Relaxed structures from a DFT study of NO adsorbed on Si(100)-(2×1), with one H on each dimer atom

They can include metastable forms and reference structures, such as a clean host or a free molecule. Learned potentials proposed many of the starting structures, and made any amorphous part.

A slab (H24NOSi56, net moment 1 μB), relaxed in r2SCAN+rVV10 with the first 32 atoms held:
82
Lattice="10.8715 0 0 0 10.8715 0 0 0 27" pbc="T T F"
H 0.806 0.806 5.006
H 6.239 0.804 5
H 1.912 1.912 5.006
H 7.35 1.914 5
H 3.524 3.524 5.006
H 8.957 3.522 5
H 4.63 4.63 5.006
H 10.068 4.632 5
H 0.804 6.239 5
H 6.242 6.242 5.006
H 7.348 7.348 5.006
H 1.914 7.35 5
H 3.522 8.957 5
H 8.959 8.959 5.006
H 4.632 10.068 5
H 10.066 10.066 5.006
Si 0 0 5.928
Si 5.436 0 5.928
Si 2.718 2.718 5.928
Si 8.154 2.718 5.928
Si 0 5.436 5.928
Si 5.436 5.436 5.928
Si 2.718 8.154 5.928
Si 8.154 8.154 5.928
Si 4.077 1.359 7.287
Si 9.513 1.359 7.287
Si 1.359 4.077 7.287
Si 6.795 4.077 7.287
Si 4.077 6.795 7.287
Si 9.513 6.795 7.287
Si 1.359 9.513 7.287
Si 6.795 9.513 7.287
Si 8.131 0.023 8.644
Si 5.458 2.695 8.643
Si 10.849 2.742 8.643
Si 8.178 5.413 8.643
Si 2.694 5.459 8.643
Si 0.023 8.13 8.643
Si 5.413 8.177 8.644
Si 2.741 10.849 8.644
Si 1.359 1.362 9.918
Si 4.075 4.077 9.918
Si 6.798 6.795 9.918
Si 9.512 9.511 9.918
Si 6.796 1.36 10.083
Si 9.517 4.082 10.084
Si 1.356 6.791 10.085
Si 4.074 9.51 10.083
Si 0 0 11.23
Si 2.717 2.72 11.238
Si 5.436 5.436 11.23
Si 8.156 8.152 11.238
Si 8.158 2.722 11.479
Si 0.001 5.437 11.494
Si 2.714 8.149 11.484
Si 5.434 10.87 11.478
Si 9.59 1.286 12.718
Si 4.001 1.43 12.721
Si 1.434 4 12.743
Si 6.721 4.154 12.718
Si 4.151 6.715 12.723
Si 9.436 6.87 12.743
Si 6.866 9.437 12.721
Si 1.28 9.587 12.723
Si 2.214 0.499 13.941
Si 0.51 2.197 13.945
Si 4.942 3.213 13.936
Si 3.246 4.918 13.947
Si 7.633 5.946 13.945
Si 5.935 7.65 13.941
Si 10.353 8.681 13.947
Si 8.649 10.377 13.936
N 0.165 5.601 15.083
H 2.593 0.12 15.334
H 0.132 2.554 15.344
H 5.322 2.836 15.33
H 7.99 5.568 15.344
H 5.556 8.029 15.334
H 8.272 10.757 15.33
H 2.917 5.286 15.355
H 10.722 8.353 15.355
O 10.804 5.369 16.184

A slab (H24NOSi56, net moment 1 μB), relaxed in r2SCAN+rVV10 with the first 32 atoms held:
82
Lattice="10.8715 0 0 0 10.8715 0 0 0 27" pbc="T T F"
H 0.806 0.806 5.006
H 6.239 0.804 5
H 1.912 1.912 5.006
H 7.35 1.914 5
H 3.524 3.524 5.006
H 8.957 3.522 5
H 4.63 4.63 5.006
H 10.068 4.632 5
H 0.804 6.239 5
H 6.242 6.242 5.006
H 7.348 7.348 5.006
H 1.914 7.35 5
H 3.522 8.957 5
H 8.959 8.959 5.006
H 4.632 10.068 5
H 10.066 10.066 5.006
Si 0 0 5.928
Si 5.436 0 5.928
Si 2.718 2.718 5.928
Si 8.154 2.718 5.928
Si 0 5.436 5.928
Si 5.436 5.436 5.928
Si 2.718 8.154 5.928
Si 8.154 8.154 5.928
Si 4.077 1.359 7.287
Si 9.513 1.359 7.287
Si 1.359 4.077 7.287
Si 6.795 4.077 7.287
Si 4.077 6.795 7.287
Si 9.513 6.795 7.287
Si 1.359 9.513 7.287
Si 6.795 9.513 7.287
Si 8.132 0.024 8.644
Si 5.461 2.694 8.643
Si 10.848 2.74 8.644
Si 8.178 5.411 8.643
Si 2.695 5.461 8.643
Si 0.024 8.132 8.644
Si 5.411 8.178 8.643
Si 2.74 10.849 8.644
Si 1.357 1.357 9.92
Si 4.079 4.078 9.914
Si 6.794 6.793 9.914
Si 9.514 9.515 9.92
Si 6.797 1.359 10.085
Si 9.513 4.075 10.085
Si 1.359 6.797 10.085
Si 4.075 9.513 10.085
Si 10.87 0.002 11.244
Si 2.721 2.719 11.227
Si 5.436 5.436 11.231
Si 8.153 8.151 11.227
Si 5.436 0 11.481
Si 8.156 2.716 11.491
Si 0 5.436 11.482
Si 2.716 8.156 11.489
Si 9.589 1.282 12.743
Si 4.002 1.438 12.719
Si 1.439 4.002 12.717
Si 6.718 4.154 12.724
Si 4.154 6.718 12.724
Si 9.434 6.87 12.719
Si 6.87 9.433 12.717
Si 1.281 9.591 12.738
Si 2.216 0.514 13.946
Si 0.515 2.22 13.947
Si 4.928 3.225 13.941
Si 3.225 4.928 13.941
Si 7.647 5.944 13.941
Si 5.944 7.647 13.941
Si 10.358 8.656 13.947
Si 8.652 10.357 13.947
H 2.621 0.143 15.334
H 0.154 2.634 15.335
H 5.304 2.845 15.336
H 2.844 5.304 15.335
H 8.027 5.568 15.336
H 5.568 8.028 15.335
H 10.729 8.251 15.335
H 8.238 10.718 15.335
N 10.735 0.139 16.544
O 0.454 10.423 17.331

A slab (H24NOSi56, net moment 1 μB), relaxed in r2SCAN+rVV10 with the first 32 atoms held:
82
Lattice="10.8715 0 0 0 10.8715 0 0 0 27" pbc="T T F"
H 0.806 0.806 5.006
H 6.239 0.804 5
H 1.912 1.912 5.006
H 7.35 1.914 5
H 3.524 3.524 5.006
H 8.957 3.522 5
H 4.63 4.63 5.006
H 10.068 4.632 5
H 0.804 6.239 5
H 6.242 6.242 5.006
H 7.348 7.348 5.006
H 1.914 7.35 5
H 3.522 8.957 5
H 8.959 8.959 5.006
H 4.632 10.068 5
H 10.066 10.066 5.006
Si 0 0 5.928
Si 5.436 0 5.928
Si 2.718 2.718 5.928
Si 8.154 2.718 5.928
Si 0 5.436 5.928
Si 5.436 5.436 5.928
Si 2.718 8.154 5.928
Si 8.154 8.154 5.928
Si 4.077 1.359 7.287
Si 9.513 1.359 7.287
Si 1.359 4.077 7.287
Si 6.795 4.077 7.287
Si 4.077 6.795 7.287
Si 9.513 6.795 7.287
Si 1.359 9.513 7.287
Si 6.795 9.513 7.287
Si 8.129 0.024 8.643
Si 5.458 2.695 8.644
Si 10.85 2.741 8.644
Si 8.179 5.412 8.643
Si 2.695 5.458 8.644
Si 0.024 8.129 8.643
Si 5.412 8.178 8.643
Si 2.741 10.85 8.644
Si 1.361 1.361 9.92
Si 4.075 4.075 9.92
Si 6.797 6.796 9.914
Si 9.512 9.511 9.914
Si 6.793 1.359 10.085
Si 9.515 4.077 10.085
Si 1.359 6.793 10.085
Si 4.077 9.515 10.085
Si 2.716 2.72 11.243
Si 5.439 5.436 11.227
Si 8.154 8.154 11.232
Si 0 10.869 11.227
Si 5.434 0.003 11.489
Si 8.154 2.718 11.482
Si 0.002 5.434 11.491
Si 2.718 8.154 11.481
Si 9.588 1.279 12.717
Si 3.999 1.438 12.737
Si 1.436 4.001 12.742
Si 6.719 4.155 12.72
Si 4.157 6.719 12.716
Si 9.435 6.872 12.725
Si 6.872 9.436 12.725
Si 1.281 9.588 12.72
Si 2.205 0.502 13.946
Si 0.499 2.203 13.947
Si 4.932 3.232 13.947
Si 3.232 4.939 13.947
Si 7.646 5.943 13.942
Si 5.943 7.646 13.941
Si 10.365 8.662 13.942
Si 8.662 10.365 13.941
H 2.577 0.097 15.334
H 0.086 2.567 15.335
H 5.336 2.86 15.335
H 2.869 5.354 15.334
H 8.022 5.564 15.336
H 5.561 8.022 15.335
H 10.744 8.286 15.336
H 8.286 10.746 15.335
N 2.57 2.854 16.539
O 3.125 2.251 17.339

A slab (H24NOSi56, net moment 1 μB), relaxed in r2SCAN+rVV10 with the first 32 atoms held:
82
Lattice="10.8715 0 0 0 10.8715 0 0 0 27" pbc="T T F"
H 0.806 0.806 5.006
H 6.239 0.804 5
H 1.912 1.912 5.006
H 7.35 1.914 5
H 3.524 3.524 5.006
H 8.957 3.522 5
H 4.63 4.63 5.006
H 10.068 4.632 5
H 0.804 6.239 5
H 6.242 6.242 5.006
H 7.348 7.348 5.006
H 1.914 7.35 5
H 3.522 8.957 5
H 8.959 8.959 5.006
H 4.632 10.068 5
H 10.066 10.066 5.006
Si 0 0 5.928
Si 5.436 0 5.928
Si 2.718 2.718 5.928
Si 8.154 2.718 5.928
Si 0 5.436 5.928
Si 5.436 5.436 5.928
Si 2.718 8.154 5.928
Si 8.154 8.154 5.928
Si 4.077 1.359 7.287
Si 9.513 1.359 7.287
Si 1.359 4.077 7.287
Si 6.795 4.077 7.287
Si 4.077 6.795 7.287
Si 9.513 6.795 7.287
Si 1.359 9.513 7.287
Si 6.795 9.513 7.287
Si 8.131 0.023 8.644
Si 5.459 2.696 8.644
Si 10.849 2.741 8.644
Si 8.177 5.413 8.644
Si 2.695 5.46 8.643
Si 0.025 8.131 8.643
Si 5.412 8.177 8.643
Si 2.741 10.848 8.643
Si 1.359 1.357 9.918
Si 4.077 4.079 9.918
Si 6.793 6.795 9.918
Si 9.515 9.513 9.918
Si 6.793 1.357 10.083
Si 9.515 4.079 10.083
Si 1.363 6.799 10.085
Si 4.073 9.509 10.085
Si 0.001 0 11.237
Si 2.718 2.718 11.23
Si 5.436 5.436 11.237
Si 8.154 8.154 11.23
Si 8.154 2.718 11.478
Si 0.004 5.44 11.482
Si 2.718 8.154 11.495
Si 5.432 10.867 11.482
Si 9.586 1.286 12.722
Si 3.999 1.433 12.721
Si 1.437 4.003 12.721
Si 6.722 4.15 12.722
Si 4.154 6.717 12.74
Si 9.439 6.873 12.721
Si 6.869 9.435 12.721
Si 1.282 9.59 12.739
Si 2.204 0.522 13.946
Si 0.5 2.221 13.939
Si 4.936 3.215 13.938
Si 3.232 4.913 13.946
Si 7.657 5.936 13.939
Si 5.959 7.64 13.946
Si 10.349 8.668 13.946
Si 8.651 10.372 13.938
N 2.717 8.146 15.09
H 2.577 0.176 15.349
H 0.122 2.601 15.332
H 5.314 2.835 15.332
H 2.859 5.257 15.349
H 8.036 5.558 15.332
H 5.614 8.013 15.349
H 10.694 8.296 15.349
H 8.271 10.749 15.332
O 2.725 8.142 16.239
